Relaxed structures from a DFT study of interstitial Na at the intrinsic stacking fault on (111) in InAs (F-43m)

They can include metastable forms, forms that only their symmetry keeps from distorting, and reference structures, such as a clean host or a free molecule. Many lattices were held, and may come from another functional. Learned potentials proposed many of the starting structures, and made any amorphous part.

A periodic cell with the fault and a point defect at one site (96 As, 96 In and 1 Na atoms, charge +1), relaxed in r2SCAN:
193
Lattice="13.0058 -7.5089 0 0 15.0178 0 0 0 28.3332" pbc="T T T"
As 6.501 -3.754 2.63
As 10.842 -3.757 2.641
As 0.002 -0.002 2.64
As 4.336 -0.002 2.639
As 8.67 -0.003 2.641
As 2.169 3.749 2.631
As 6.502 3.751 2.642
As 10.843 3.755 2.631
As 0.002 7.511 2.642
As 4.337 7.51 2.641
As 8.675 7.506 2.641
As 2.169 11.263 2.64
In 8.667 -5.005 3.505
In 2.17 -1.253 3.517
In 6.502 -1.256 3.517
In 10.84 -1.253 3.514
In 0.006 2.5 3.518
In 4.332 2.5 3.518
In 8.678 2.505 3.505
In 2.17 6.25 3.505
In 6.505 6.256 3.515
In 10.844 6.253 3.518
In 0.001 10.016 3.518
In 4.338 10.015 3.517
As 8.657 -4.999 6.162
As 2.17 -1.253 6.179
As 6.499 -1.26 6.179
As 10.841 -1.253 6.174
As 0.012 2.499 6.179
As 4.327 2.499 6.18
As 8.688 2.51 6.162
As 2.17 6.238 6.162
As 10.847 6.249 6.18
As 6.506 6.256 6.174
As -0.001 10.02 6.18
As 4.341 10.019 6.179
In 10.83 -6.252 7.002
In 6.516 1.257 7.002
In 2.17 8.747 7.003
In 4.33 -2.5 7.075
In 8.674 -2.5 7.053
In 2.17 1.24 7.078
In 10.844 1.247 7.054
In -0.001 5.003 7.054
In 4.342 5.003 7.054
In 8.673 5.009 7.054
In 6.502 8.756 7.054
In 0.012 12.519 7.077
As 10.736 -6.199 9.663
As 4.31 -2.487 9.747
As 8.655 -2.495 9.712
As 2.169 1.216 9.749
As 6.608 1.309 9.663
As 10.858 1.261 9.712
As 0.003 4.985 9.712
As 4.337 4.984 9.712
As 8.691 5.014 9.713
As 2.17 8.641 9.663
As 6.487 8.77 9.712
As 0.033 12.531 9.749
In 12.85 -7.42 10.548
In 4.493 0.088 10.546
In 2.173 11.084 10.545
In 6.492 -3.748 10.612
In 10.825 -3.721 10.615
In 8.711 -0.005 10.615
In 12.987 -0.032 10.616
In 2.17 3.736 10.611
In 6.522 3.787 10.616
In 10.856 3.762 10.611
In 4.359 7.476 10.615
In 8.634 7.505 10.614
Na 2.167 13.765 11.892
As 6.52 -3.766 13.271
As 10.841 -3.75 13.273
As 4.361 0.014 13.266
As 8.674 -0.006 13.273
As 13 -0.002 13.274
As 10.822 3.744 13.271
As 2.168 3.772 13.27
As 6.501 3.759 13.274
As 4.341 7.507 13.272
As 8.667 7.503 13.272
As 12.979 7.523 13.267
As 2.169 11.233 13.266
In 10.804 -6.239 14.185
In 4.372 -2.525 14.189
In 8.675 -2.504 14.176
In 13.004 -2.501 14.176
In 10.835 1.247 14.176
In 2.166 1.293 14.188
In 6.535 1.269 14.184
In 4.337 5.008 14.176
In 8.666 5.005 14.176
In 12.969 4.983 14.189
In 2.168 8.722 14.184
In 6.504 8.755 14.176
As 10.833 -6.256 16.835
As 4.335 -2.504 16.836
As 8.67 -2.503 16.83
As 13.004 -2.504 16.831
As 2.167 1.252 16.835
As 6.505 1.252 16.834
As 10.837 1.25 16.83
As 4.335 5.005 16.831
As 8.67 5.006 16.831
As 13.004 5.005 16.836
As 2.167 8.757 16.834
As 6.501 8.759 16.83
In 13.002 -7.507 17.715
In 6.507 -3.758 17.718
In 10.837 -3.751 17.72
In 4.337 0.001 17.716
In 8.673 -0.002 17.719
In 13.002 -0.002 17.719
In 2.167 3.759 17.719
In 6.503 3.757 17.719
In 10.833 3.751 17.719
In 4.337 7.506 17.719
In 8.666 7.507 17.72
In 2.167 11.259 17.716
As 10.836 -3.755 20.367
As 4.334 0 20.364
As 8.669 0 20.367
As 13.004 -0.001 20.367
As 2.166 3.753 20.367
As 6.502 3.754 20.367
As 10.837 3.754 20.367
As 4.333 7.508 20.367
As 8.668 7.509 20.367
As 13.003 7.509 20.363
As 2.166 11.262 20.364
As 6.501 11.263 20.367
In 13.003 -5.006 21.25
In 6.502 -1.252 21.25
In 4.334 2.503 21.25
In 13.004 2.502 21.25
In 10.836 6.257 21.249
In 4.334 10.01 21.25
In 2.166 13.766 21.245
In 10.837 -1.252 21.25
In 8.669 2.503 21.251
In 2.166 6.256 21.251
In 6.501 6.257 21.25
In 8.668 10.011 21.251
As 8.669 -5.006 23.902
As 13.004 -5.007 23.901
As 2.166 -1.252 23.896
As 6.502 -1.252 23.901
As 10.837 -1.252 23.901
As 4.334 2.502 23.901
As 8.669 2.503 23.902
As 13.004 2.502 23.901
As 2.166 6.257 23.902
As 6.501 6.257 23.901
As 10.837 6.257 23.901
As 4.334 10.011 23.901
In 10.837 -6.258 24.783
In 4.333 -2.503 24.78
In 8.67 -2.503 24.783
In 13.004 -2.504 24.783
In 2.167 1.25 24.78
In 6.502 1.251 24.783
In 10.837 1.251 24.783
In 4.334 5.006 24.783
In 8.669 5.006 24.783
In 2.167 8.76 24.783
In 6.502 8.759 24.783
In 0 12.515 24.78
As 10.839 -6.259 27.438
As 4.333 -2.503 27.433
As 8.672 -2.505 27.437
As 2.168 1.248 27.434
As 10.837 1.249 27.437
As 6.503 1.25 27.437
As 0 5.007 27.437
As 4.336 5.006 27.437
As 8.669 5.004 27.437
As 2.167 8.759 27.438
As 6.504 8.758 27.437
As 0.002 12.515 27.434
In 6.501 -3.755 28.307
In 10.84 -3.756 28.317
In 0.001 -0.001 28.316
In 4.336 -0.001 28.315
In 8.67 -0.002 28.317
In 2.168 3.752 28.309
In 6.502 3.753 28.318
In 10.84 3.754 28.309
In 0 7.51 28.318
In 4.336 7.509 28.316
In 8.673 7.506 28.317
In 2.168 11.263 28.315

A periodic cell with the fault and a point defect at one site (96 As, 96 In and 1 Na atoms, charge +1), relaxed in r2SCAN:
193
Lattice="13.0058 -7.5089 0 0 15.0178 0 0 0 28.3332" pbc="T T T"
In 6.501 -3.754 0.004
In 8.67 0 0.008
In 6.503 3.755 0.004
In 0 7.508 0.004
In 4.335 7.509 0.008
In -0.001 0 0.225
As 10.832 -3.754 2.647
As 4.337 0.005 2.646
As 10.84 3.75 2.646
As 2.172 3.755 2.646
As 8.667 7.514 2.647
As 2.164 11.258 2.647
As 6.502 -3.754 2.653
As 8.669 0 2.656
As 6.502 3.755 2.653
As -0.001 7.509 2.653
As 4.334 7.509 2.656
As -0.001 0 2.81
In 8.668 -5.004 3.544
In 6.503 -1.252 3.538
In 10.837 -1.25 3.538
In 4.336 2.505 3.544
In 8.669 2.503 3.538
In 2.167 6.259 3.538
In 6.501 6.257 3.538
In -0.001 10.01 3.544
In 4.335 10.012 3.538
In 2.211 -1.276 3.571
In -0.001 2.553 3.571
In 10.794 6.233 3.571
As 8.667 -5.005 6.193
As 2.174 -1.256 6.214
As 6.501 -1.252 6.189
As 10.837 -1.252 6.189
As -0.001 2.512 6.214
As 4.336 2.504 6.193
As 8.669 2.504 6.189
As 13.004 2.501 6.193
As 2.166 6.257 6.189
As 6.502 6.257 6.189
As 10.829 6.253 6.214
As 4.334 10.013 6.19
In 10.833 -6.254 7.079
In 4.343 -2.508 7.088
In 8.67 -2.5 7.074
In 2.171 1.255 7.079
In 6.504 1.25 7.074
In 10.835 1.251 7.074
In -0.001 5.017 7.088
In 4.334 5.009 7.074
In 8.66 5.001 7.088
In 2.169 8.76 7.074
In 6.5 8.759 7.074
In -0.001 12.51 7.079
As 10.837 -6.257 9.729
As 4.338 -2.505 9.736
As 8.669 -2.502 9.725
As 2.167 1.252 9.729
As 6.503 1.251 9.725
As 10.836 1.251 9.725
As -0.001 5.01 9.736
As 4.334 5.007 9.725
As 8.666 5.004 9.736
As 2.167 8.76 9.725
As 6.501 8.76 9.725
As -0.001 12.515 9.729
In 6.506 -3.756 10.617
In 10.836 -3.753 10.612
In -0.001 0 10.613
In 4.336 0.001 10.612
In 8.67 0 10.613
In 2.168 3.756 10.612
In 6.498 3.752 10.617
In 10.837 3.753 10.612
In -0.001 7.514 10.617
In 4.334 7.509 10.613
In 8.668 7.51 10.612
In 2.167 11.262 10.612
As 13.004 -7.509 13.274
As 6.503 -3.756 13.277
As 10.835 -3.755 13.273
As 4.334 0.002 13.273
As 8.669 0 13.275
As 13.004 0.002 13.277
As 2.168 3.754 13.273
As 6.5 3.753 13.277
As 10.838 3.753 13.273
As 4.334 7.509 13.275
As 8.669 7.511 13.273
As 2.165 11.262 13.273
In 4.332 -2.503 14.149
In 13.004 -2.505 14.149
In 8.67 5.006 14.149
In 10.836 -6.258 14.156
In 8.67 -2.503 14.159
In 6.501 1.25 14.159
In 2.166 1.251 14.156
In 10.835 1.252 14.159
In 4.332 5.006 14.159
In 13.004 5.006 14.156
In 2.167 8.761 14.159
In 6.501 8.759 14.159
As 10.838 -6.257 16.821
As 4.331 -2.5 16.812
As 8.672 -2.503 16.823
As 2.167 1.252 16.82
As 6.501 1.251 16.823
As 10.838 1.253 16.823
As -0.001 5.002 16.811
As 4.333 5.006 16.823
As 8.674 5.008 16.812
As 2.167 8.762 16.823
As 6.504 8.76 16.823
As -0.001 12.516 16.82
In 6.497 -3.75 17.685
In 10.841 -3.755 17.696
In 0 0 17.695
In 4.333 -0.002 17.696
In 8.67 0.001 17.696
In 2.164 3.754 17.695
In 6.508 3.758 17.685
In 10.837 3.758 17.695
In 0 7.502 17.685
In 4.335 7.51 17.696
In 8.673 7.507 17.696
In 2.168 11.267 17.695
As 6.484 -3.744 20.342
As 6.52 3.765 20.342
As -0.001 7.488 20.342
As 10.845 -3.755 20.356
As -0.001 0 20.355
As 4.331 -0.006 20.356
As 8.67 0 20.354
As 2.16 3.754 20.355
As 10.834 3.761 20.356
As 4.335 7.509 20.354
As 8.674 7.503 20.356
As 2.17 11.269 20.356
In 8.658 -4.998 21.177
In 10.832 -1.253 21.235
In 2.161 -1.248 21.244
In 6.504 -1.246 21.235
In 0 2.496 21.244
In 4.347 2.511 21.177
In 8.674 2.499 21.235
In 2.173 6.256 21.235
In 6.501 6.263 21.235
In 10.844 6.261 21.245
In 0 9.998 21.177
In 4.331 10.008 21.236
As 8.543 -4.932 23.84
As 4.462 2.577 23.84
As -0.001 9.864 23.84
As 10.837 -1.275 23.894
As 2.146 -1.24 23.913
As 6.483 -1.239 23.894
As 0 2.478 23.913
As 8.691 2.514 23.894
As 2.168 6.234 23.894
As 6.522 6.27 23.894
As 10.859 6.269 23.914
As 4.314 10.023 23.894
In 10.652 -6.15 24.709
In 2.354 1.359 24.71
In 0.001 12.299 24.711
In 4.324 -2.496 24.795
In 8.651 -2.458 24.803
In 6.551 1.247 24.803
In 10.809 1.213 24.803
In 0 4.993 24.795
In 8.682 5.013 24.795
In 4.355 5.05 24.803
In 2.196 8.721 24.803
In 6.455 8.756 24.803
Na -0.001 0 25.669
As 10.856 -6.268 27.426
As 4.335 -2.503 27.445
As 2.149 1.241 27.426
As -0.001 5.007 27.445
As 8.669 5.006 27.445
As -0.001 12.535 27.426
As 8.67 -2.504 27.451
As 6.5 1.252 27.45
As 10.839 1.253 27.45
As 4.334 5.004 27.45
As 2.166 8.762 27.45
As 6.504 8.761 27.451
In 10.842 -3.758 28.328
In 4.329 -0.002 28.328
In 2.162 3.751 28.327
In 10.838 3.76 28.327
In 8.676 7.507 28.328
In 2.166 11.269 28.328

A periodic cell with the fault and a point defect at one site (96 As, 96 In and 1 Na atoms, charge +1), relaxed in r2SCAN:
193
Lattice="13.0058 -7.5089 0 0 15.0178 0 0 0 28.3332" pbc="T T T"
In 10.789 -3.76 0.007
In 0.011 0.006 0.001
In 8.657 0.006 0
In 12.985 0.043 0.007
In 10.884 3.749 0.008
In 4.334 7.494 0
In 8.689 7.551 0.008
In 2.138 11.223 0.007
In 6.53 11.223 0.007
Na 4.332 2.501 0.874
As 4.334 0.019 2.632
As 8.67 -0.001 2.649
As 2.183 3.744 2.631
As 6.483 3.743 2.632
As 4.334 7.508 2.649
As 6.502 -3.754 2.655
As 10.838 -3.754 2.655
As 10.835 3.754 2.655
As 0 7.507 2.655
As 8.669 7.507 2.655
As 13.004 7.508 2.651
As 2.168 11.263 2.655
In 8.67 -5.007 3.547
In 10.836 -1.251 3.541
In 2.167 -1.247 3.533
In 6.501 -1.247 3.533
In 0.004 2.501 3.533
In 8.665 2.5 3.533
In 2.171 6.253 3.533
In 6.498 6.254 3.533
In 10.838 6.257 3.541
In -0.001 10.012 3.547
In 4.335 10.01 3.541
In 4.334 2.502 3.762
As 8.67 -5.006 6.195
As 13.002 -5.001 6.185
As 6.501 -1.257 6.185
As 10.838 -1.251 6.19
As 8.673 2.507 6.185
As 2.162 6.258 6.185
As 6.508 6.258 6.185
As 10.838 6.257 6.191
As 0 10.011 6.195
As 4.336 10.012 6.19
As 2.17 13.761 6.185
As 4.335 2.503 6.348
In 10.837 -6.258 7.077
In 8.673 -2.503 7.077
In 13.004 -2.502 7.082
In 2.124 1.226 7.108
In 6.546 1.226 7.108
In 10.839 1.251 7.077
In 8.673 5.007 7.082
In 4.335 5.056 7.108
In 2.169 8.762 7.077
In 6.503 8.761 7.077
In -0.001 12.514 7.077
In 4.336 12.512 7.082
As 10.839 -6.257 9.727
As 8.671 -2.502 9.727
As 13.004 -2.501 9.73
As 2.161 1.248 9.75
As 10.838 1.252 9.727
As 8.673 5.008 9.729
As 2.169 8.76 9.727
As 6.503 8.76 9.727
As 0.001 12.516 9.727
As 4.336 12.513 9.73
As 6.512 1.247 9.75
As 4.336 5.015 9.75
In 6.506 -3.755 10.617
In 10.837 -3.755 10.616
In 4.336 -0.005 10.621
In 8.681 -0.005 10.631
In 2.164 3.758 10.621
In 6.508 3.758 10.621
In 10.841 3.754 10.616
In 0.001 7.512 10.617
In 4.336 7.52 10.63
In 8.671 7.512 10.616
In 12.998 7.505 10.63
In 2.167 11.263 10.616
As 6.504 -3.754 13.276
As 10.839 -3.755 13.275
As 4.336 -0.001 13.278
As 8.674 -0.002 13.286
As 2.167 3.755 13.278
As 6.504 3.755 13.279
As 10.838 3.754 13.275
As 0.001 7.509 13.276
As 4.336 7.513 13.286
As 8.67 7.509 13.275
As 13.003 7.508 13.286
As 2.168 11.264 13.275
In 10.835 -6.256 14.164
In 4.335 -2.504 14.163
In 8.672 -2.506 14.164
In 2.168 1.252 14.161
In 6.503 1.251 14.161
In 10.841 1.253 14.164
In -0.001 5.007 14.163
In 4.335 5.006 14.161
In 8.672 5.007 14.163
In 2.165 8.763 14.164
In 6.506 8.763 14.164
In -0.001 12.512 14.164
As 10.837 -6.256 16.825
As 4.336 -2.503 16.824
As 8.672 -2.504 16.825
As 2.17 1.253 16.821
As 6.502 1.253 16.821
As 10.841 1.253 16.825
As 0 5.007 16.824
As 4.336 5.005 16.821
As 8.672 5.007 16.824
As 2.167 8.763 16.825
As 6.505 8.762 16.825
As 0 12.514 16.825
In 6.504 -3.753 17.704
In 10.84 -3.754 17.704
In 0.002 0.001 17.693
In 4.336 0 17.7
In 8.67 0.001 17.693
In 2.168 3.756 17.7
In 6.504 3.755 17.7
In 10.838 3.755 17.704
In 0.002 7.509 17.704
In 4.336 7.508 17.693
In 8.671 7.509 17.704
In 2.168 11.265 17.704
As 0.003 0.002 20.348
As 8.667 0.002 20.347
As 4.335 7.505 20.347
As 6.503 -3.753 20.36
As 10.84 -3.755 20.36
As 4.335 0 20.356
As 2.168 3.754 20.356
As 6.503 3.754 20.357
As 10.837 3.754 20.36
As 0.001 7.508 20.36
As 8.669 7.508 20.36
As 2.168 11.265 20.36
In 8.671 -5.006 21.232
In 2.167 -1.248 21.233
In 6.504 -1.247 21.233
In 10.832 -1.247 21.223
In 0.003 2.501 21.233
In 4.335 2.503 21.231
In 8.668 2.501 21.233
In 2.171 6.257 21.233
In 6.5 6.257 21.233
In 10.845 6.261 21.224
In 0 10.012 21.232
In 4.335 10.005 21.224
As 8.669 -5.007 23.892
As 2.162 -1.245 23.894
As 6.505 -1.246 23.894
As 10.819 -1.241 23.88
As 0.003 2.496 23.894
As 4.334 2.502 23.892
As 8.665 2.496 23.894
As 2.174 6.256 23.894
As 6.494 6.257 23.894
As 10.855 6.267 23.881
As -0.001 10.011 23.892
As 4.334 9.99 23.88
In 12.992 -2.497 24.714
In 8.681 5.012 24.715
In 4.334 12.5 24.714
In 10.835 -6.252 24.775
In 8.666 -2.507 24.774
In 2.173 1.255 24.784
In 6.495 1.255 24.783
In 10.839 1.257 24.774
In 4.334 4.998 24.783
In 2.161 8.758 24.774
In 6.507 8.758 24.774
In 0.003 12.51 24.775
As 10.856 -6.246 27.433
As 8.648 -2.492 27.432
As 12.876 -2.43 27.377
As 10.817 1.263 27.432
As 8.794 5.078 27.378
As 2.166 8.736 27.432
As 6.502 8.736 27.432
As 4.334 12.366 27.377
As 0.019 12.525 27.433
As 2.187 1.262 27.453
As 6.479 1.262 27.452
As 4.332 4.98 27.452
In 4.334 -0.217 28.249
In 1.979 3.861 28.249
In 6.686 3.86 28.25

A periodic cell with the fault and a point defect at one site (96 As, 96 In and 1 Na atoms, charge +1), relaxed in r2SCAN:
193
Lattice="13.0058 -7.5089 0 0 15.0178 0 0 0 28.3332" pbc="T T T"
In 10.829 -3.759 0.007
In 8.73 -0.036 0.025
In 13.004 0.008 0.008
In 10.846 3.75 0.006
In 8.671 7.517 0.006
In 12.945 7.474 0.024
In 4.334 7.578 0.025
In 2.159 11.257 0.007
In 6.509 11.257 0.008
In 4.335 -0.076 0.053
In 2.102 3.791 0.052
In 6.566 3.791 0.051
As 10.834 -3.754 2.655
As 4.335 -0.008 2.685
As 8.672 -0.002 2.667
As 13.003 0.001 2.656
As 2.161 3.757 2.684
As 6.508 3.757 2.683
As 10.841 3.755 2.655
As 4.335 7.51 2.667
As 8.673 7.511 2.655
As 13.004 7.507 2.666
As 2.166 11.259 2.655
As 6.503 11.26 2.655
In 8.67 -5.007 3.546
In 10.842 -1.255 3.55
In 4.335 2.503 3.549
In 10.834 6.255 3.549
In 0 10.011 3.546
In 4.335 10.016 3.55
In 12.992 -5.007 3.553
In 6.51 -1.263 3.553
In 8.684 2.502 3.552
In 2.162 6.269 3.553
In 6.509 6.269 3.553
In 2.16 13.755 3.553
As 8.67 -5.006 6.195
As 13.004 -5.007 6.199
As 6.505 -1.253 6.2
As 10.839 -1.252 6.197
As 4.336 2.503 6.196
As 8.673 2.502 6.199
As 2.167 6.259 6.2
As 6.503 6.259 6.199
As 10.838 6.257 6.197
As 0 10.011 6.195
As 4.335 10.012 6.197
As 2.165 13.764 6.199
In 4.335 -2.503 7.08
In 8.673 -2.505 7.081
In 2.168 1.251 7.078
In 6.504 1.251 7.079
In 10.841 1.25 7.081
In 0 5.005 7.08
In 4.335 5.006 7.079
In 8.671 5.006 7.08
In 13.004 5.004 7.081
In 2.168 8.763 7.081
In 6.504 8.762 7.081
In 10.836 8.759 7.081
As 10.838 -6.258 9.729
As 4.336 -2.503 9.729
As 8.672 -2.503 9.729
As 2.169 1.252 9.728
As 6.503 1.252 9.728
As 10.839 1.251 9.729
As 0.001 5.006 9.729
As 4.336 5.006 9.728
As 8.671 5.006 9.729
As 2.168 8.761 9.729
As 6.503 8.761 9.729
As 0 12.515 9.729
In 6.504 -3.754 10.614
In 10.839 -3.755 10.614
In 0.001 0 10.613
In 4.336 0 10.614
In 8.671 0 10.613
In 2.169 3.754 10.614
In 6.504 3.754 10.614
In 10.839 3.754 10.614
In 0.001 7.509 10.614
In 4.336 7.509 10.613
In 8.671 7.509 10.614
In 2.168 11.264 10.614
As 6.503 -3.755 13.274
As 10.838 -3.755 13.273
As 0.001 0 13.273
As 4.335 0 13.274
As 8.67 0 13.273
As 2.168 3.754 13.274
As 6.503 3.754 13.274
As 10.839 3.754 13.273
As 0 7.509 13.274
As 4.335 7.508 13.273
As 8.671 7.509 13.273
As 2.167 11.263 13.273
In 10.838 -6.258 14.155
In 4.335 -2.504 14.154
In 8.67 -2.503 14.155
In 2.167 1.251 14.156
In 6.503 1.251 14.156
In 10.837 1.251 14.155
In -0.001 5.006 14.154
In 4.335 5.006 14.156
In 8.671 5.006 14.154
In 2.168 8.76 14.155
In 6.502 8.76 14.155
In 0 12.515 14.155
As 10.839 -6.257 16.817
As 8.67 -2.503 16.817
As 13.003 -2.502 16.817
As 2.168 1.251 16.819
As 6.503 1.251 16.819
As 10.838 1.252 16.817
As 4.335 5.006 16.819
As 8.673 5.007 16.816
As 2.168 8.759 16.817
As 6.503 8.759 16.817
As 0.001 12.515 16.817
As 4.335 12.512 16.816
In 6.504 -3.756 17.692
In 10.837 -3.754 17.692
In 0 0 17.693
In 4.336 -0.004 17.687
In 8.672 0 17.693
In 2.165 3.756 17.687
In 6.506 3.756 17.687
In 10.84 3.755 17.692
In -0.001 7.51 17.692
In 4.336 7.51 17.693
In 8.672 7.51 17.691
In 2.168 11.262 17.692
As 10.833 -3.753 20.348
As 4.335 -0.014 20.347
As 13.001 0.002 20.348
As 2.156 3.76 20.347
As 6.514 3.761 20.347
As 10.842 3.756 20.348
As 8.674 7.511 20.348
As 2.167 11.258 20.349
As 6.503 11.258 20.349
As 8.673 -0.003 20.351
As 4.334 7.512 20.351
As 13.002 7.507 20.351
In 8.67 -5.007 21.231
In 12.997 -5.008 21.22
In 6.509 -1.258 21.22
In 10.84 -1.253 21.231
In 4.336 2.503 21.159
In 8.679 2.5 21.22
In 2.165 6.265 21.22
In 6.505 6.266 21.22
In 10.836 6.256 21.231
In 0 10.011 21.231
In 4.335 10.014 21.231
In 2.161 13.759 21.22
As 4.335 2.502 23.833
As 12.977 -4.998 23.881
As 6.509 -1.281 23.881
As 10.84 -1.254 23.89
As 8.697 2.511 23.88
As 2.145 6.276 23.88
As 6.524 6.276 23.88
As 10.835 6.255 23.89
As -0.001 10.01 23.889
As 4.334 10.015 23.89
As 8.669 10.011 23.889
As 2.16 13.737 23.881
In 2.101 1.213 24.728
In 6.568 1.213 24.729
In 4.334 5.081 24.727
In 8.684 -2.511 24.779
In 13.003 -2.503 24.782
In 10.851 1.243 24.779
In 8.672 5.006 24.781
In 12.992 4.997 24.779
In 2.168 8.775 24.779
In 6.502 8.775 24.779
In 10.824 8.752 24.778
In 4.335 12.512 24.781
Na 4.335 2.503 26.552
As 10.829 -6.252 27.434
As 8.668 -2.514 27.434
As 12.978 -2.489 27.436
As 10.845 1.256 27.434
As 8.696 5.02 27.435
As 2.157 8.764 27.434
As 6.512 8.763 27.434
As 0 12.504 27.434
As 4.334 12.483 27.436
As 2.117 1.222 27.461
As 6.553 1.221 27.462
As 4.334 5.064 27.46

A periodic cell with the fault and a point defect at one site (96 As, 96 In and 1 Na atoms, charge +1), relaxed in r2SCAN:
193
Lattice="13.0058 -7.5089 0 0 15.0178 0 0 0 28.3332" pbc="T T T"
As 10.834 -3.752 2.633
As 4.336 -0.013 2.631
As 8.674 -0.001 2.635
As 13.002 0.003 2.633
As 2.157 3.761 2.631
As 6.515 3.761 2.63
As 10.843 3.757 2.633
As 4.336 7.513 2.635
As 8.675 7.512 2.633
As 13.003 7.508 2.635
As 2.168 11.259 2.633
As 6.504 11.259 2.633
In 4.336 2.504 3.443
In 8.671 -5.005 3.516
In 12.998 -5.008 3.505
In 6.51 -1.257 3.505
In 10.841 -1.252 3.516
In 8.68 2.501 3.505
In 2.166 6.267 3.505
In 6.506 6.266 3.505
In 10.837 6.257 3.517
In 0.001 10.012 3.516
In 4.336 10.015 3.516
In 2.162 13.76 3.505
As 4.335 2.503 6.119
As 8.67 -5.006 6.175
As 12.977 -4.998 6.165
As 6.51 -1.28 6.165
As 10.841 -1.253 6.176
As 8.698 2.512 6.165
As 2.146 6.278 6.165
As 6.524 6.277 6.165
As 10.835 6.256 6.176
As 0 10.012 6.175
As 4.335 10.015 6.176
As 2.161 13.738 6.165
In 2.101 1.213 7.013
In 6.569 1.214 7.014
In 4.335 5.082 7.014
In 8.684 -2.51 7.063
In 13.004 -2.502 7.065
In 10.851 1.244 7.063
In 8.673 5.007 7.066
In 12.993 4.998 7.064
In 2.168 8.776 7.063
In 6.503 8.776 7.063
In 10.825 8.753 7.064
In 4.336 12.513 7.065
Na 4.333 2.502 8.841
As 10.828 -6.252 9.719
As 8.669 -2.515 9.718
As 12.978 -2.488 9.72
As 2.114 1.22 9.745
As 6.554 1.22 9.745
As 10.846 1.257 9.718
As 8.696 5.021 9.72
As 4.334 5.066 9.745
As 2.157 8.765 9.718
As 6.512 8.764 9.718
As 0 12.503 9.719
As 4.334 12.483 9.719
In 10.83 -3.758 10.629
In 8.732 -0.037 10.645
In 13.004 0.009 10.629
In 10.845 3.751 10.629
In 8.671 7.517 10.629
In 12.943 7.473 10.647
In 4.334 7.58 10.645
In 2.16 11.258 10.629
In 6.509 11.258 10.629
In 4.334 -0.076 10.673
In 2.102 3.791 10.673
In 6.567 3.791 10.673
As 6.502 -3.755 13.284
As 10.836 -3.757 13.284
As 4.334 -0.008 13.311
As 8.676 -0.005 13.293
As 2.16 3.757 13.311
As 6.507 3.757 13.312
As 10.837 3.752 13.284
As -0.001 7.509 13.284
As 4.334 7.517 13.293
As 8.668 7.509 13.284
As 12.997 7.504 13.295
As 2.165 11.263 13.284
In 8.669 -2.51 14.181
In 12.991 -2.497 14.188
In 2.158 1.246 14.18
In 6.509 1.245 14.18
In 10.842 1.253 14.181
In 4.333 5.014 14.18
In 8.681 5.012 14.189
In 13.003 4.998 14.182
In 2.161 8.763 14.181
In 6.506 8.763 14.181
In 10.83 8.762 14.182
In 4.333 12.5 14.188
As 10.837 -6.257 16.836
As 8.669 -2.504 16.836
As 13.002 -2.502 16.841
As 2.166 1.25 16.834
As 6.504 1.25 16.834
As 10.838 1.252 16.836
As 4.334 5.007 16.834
As 8.673 5.008 16.841
As 2.166 8.76 16.836
As 6.503 8.76 16.836
As 0 12.513 16.836
As 4.334 12.511 16.841
In 6.504 -3.756 17.72
In 10.836 -3.755 17.721
In 4.335 -0.001 17.716
In 8.672 -0.001 17.718
In 2.166 3.755 17.716
In 6.503 3.755 17.715
In 10.84 3.754 17.721
In -0.001 7.511 17.72
In 4.335 7.51 17.718
In 8.671 7.511 17.721
In 13.004 7.508 17.717
In 2.166 11.261 17.721
As 6.503 -3.755 20.369
As 10.837 -3.755 20.37
As -0.001 0 20.367
As 4.335 0 20.366
As 8.67 0 20.367
As 2.167 3.754 20.366
As 6.502 3.754 20.366
As 10.838 3.754 20.37
As -0.001 7.509 20.369
As 4.335 7.508 20.367
As 8.67 7.509 20.37
As 2.167 11.263 20.37
In 2.168 -1.251 21.247
In 6.502 -1.251 21.247
In 10.837 -1.251 21.248
In 0 2.503 21.247
In 4.335 2.503 21.247
In 8.67 2.503 21.247
In 2.167 6.257 21.247
In 6.502 6.257 21.247
In 10.838 6.257 21.248
In 4.335 10.011 21.248
In 8.67 -5.006 21.25
In 0 10.012 21.25
As 8.67 -5.006 23.903
As 2.168 -1.251 23.9
As 6.502 -1.251 23.9
As 10.837 -1.251 23.9
As 0 2.503 23.9
As 4.335 2.503 23.9
As 8.669 2.503 23.9
As 2.167 6.257 23.9
As 6.502 6.257 23.9
As 10.839 6.258 23.901
As 0 10.012 23.903
As 4.335 10.011 23.9
In 10.839 -6.257 24.778
In 4.335 -2.503 24.777
In 8.67 -2.502 24.778
In 2.168 1.252 24.778
In 6.503 1.251 24.778
In 10.837 1.252 24.778
In -0.001 5.006 24.777
In 4.335 5.006 24.778
In 8.672 5.007 24.776
In 2.168 8.76 24.778
In 6.503 8.759 24.778
In 0.001 12.515 24.778
As 10.839 -6.256 27.433
As 8.669 -2.502 27.433
As 13.003 -2.501 27.432
As 2.167 1.252 27.435
As 6.503 1.252 27.434
As 10.837 1.253 27.433
As 4.335 5.006 27.434
As 8.674 5.008 27.432
As 2.167 8.759 27.433
As 6.503 8.759 27.433
As 0.002 12.515 27.433
As 4.336 12.512 27.432
In 10.837 -3.753 28.309
In -0.001 0 28.31
In 4.335 -0.003 28.304
In 8.671 0 28.31
In 13.004 0.002 28.308
In 2.165 3.757 28.304
In 6.507 3.757 28.303
In 10.841 3.756 28.309
In 4.335 7.51 28.31
In 8.673 7.511 28.309
In 2.168 11.262 28.309
In 6.504 11.261 28.308
